Relaxed structures: GaAs0.25Sb0.75/GaAs0.0625Sb0.9375 on GaAs0.0625Sb0.9375(001)

Each layer is strained to the substrate's lattice, and an alloy is one quasirandom cell.

A superlattice of the two layers (As8Ga48Sb40), relaxed in r2SCAN:
96
Lattice="8.5984 0 0 0 8.5984 0 0 0 35.9959" pbc="T T T"
Ga 0.038 4.305 0.633
Ga 4.265 4.277 0.686
Ga 4.19 0.023 0.819
Ga 0.104 8.593 0.776
As 2.124 0.015 2.243
Sb 6.468 0.01 2.217
Sb 2.126 4.292 2.221
Sb 6.475 4.283 2.161
Ga 2.137 6.544 3.643
Ga 2.057 2.065 3.693
Ga 6.555 2.154 3.744
Ga 6.454 6.436 3.693
Sb 4.296 2.138 5.145
As 0.014 2.134 5.156
Sb 0.007 6.458 5.204
Sb 4.286 6.459 5.195
Ga 8.596 0.12 6.628
Ga 0.011 4.174 6.611
Ga 4.303 0.028 6.702
Ga 4.287 4.269 6.686
Sb 2.135 0.051 8.192
Sb 6.464 0.053 8.192
Sb 2.133 4.241 8.188
Sb 6.463 4.249 8.194
Ga 2.13 6.441 9.623
Ga 6.466 6.465 9.647
Ga 6.444 2.134 9.819
Ga 2.149 2.151 9.805
As 0.011 2.138 11.154
As 4.283 2.139 11.16
Sb 0.012 6.457 11.164
Sb 4.285 6.456 11.157
Ga 8.591 4.189 12.549
Ga 0.087 0.107 12.602
Ga 4.203 0.12 12.623
Ga 4.304 4.178 12.574
As 2.129 0.071 14.039
Sb 6.461 0.06 14.056
Sb 6.465 4.239 14.116
Sb 2.133 4.257 14.062
Ga 2.142 6.566 15.399
Ga 6.448 6.482 15.53
Ga 2.065 2.061 15.562
Ga 6.559 2.11 15.698
Sb 0.041 6.485 16.997
Sb 4.252 6.498 17.002
As 0.055 2.101 17.056
Sb 4.268 2.108 17.057
Ga 0.041 4.207 18.4
Ga 0.098 0.076 18.53
Ga 4.265 4.31 18.483
Ga 4.192 8.596 18.621
Sb 6.471 4.288 19.941
As 2.125 0.014 20.017
Sb 6.465 0.012 20.001
Sb 2.131 4.29 20.004
Ga 2.121 6.544 21.435
Ga 2.145 2.058 21.458
Ga 6.45 2.161 21.512
Ga 6.477 6.44 21.487
Sb 0.009 2.139 23.022
Sb 4.287 2.139 23.013
Sb 0.011 6.461 23.028
Sb 4.29 6.462 22.976
Ga 0.011 4.298 24.548
Ga 4.289 4.308 24.526
Ga 4.303 8.591 24.544
Ga 8.595 0.003 24.564
Sb 2.155 4.302 26.076
Sb 6.445 4.302 26.086
Sb 2.154 8.597 26.082
Sb 6.445 8.597 26.083
Ga 6.447 2.134 27.628
Ga 2.153 2.156 27.607
Ga 2.151 6.444 27.608
Ga 6.449 6.466 27.63
Sb 0.014 2.139 29.156
Sb 4.287 2.139 29.154
Sb 0.014 6.46 29.153
Sb 4.286 6.46 29.152
Ga 4.203 0 30.713
Ga 4.309 4.3 30.659
Ga 8.589 4.303 30.667
Ga 0.098 8.595 30.72
As 2.155 8.596 32.148
Sb 2.155 4.303 32.162
Sb 6.444 4.304 32.222
Sb 6.444 8.595 32.158
Ga 2.15 2.048 33.58
Ga 2.166 6.55 33.596
Ga 6.446 2.113 33.714
Ga 6.433 6.487 33.731
Sb 0.043 2.104 35.174
Sb 4.253 2.105 35.184
Sb 0.044 6.495 35.169
Sb 4.254 6.492 35.229
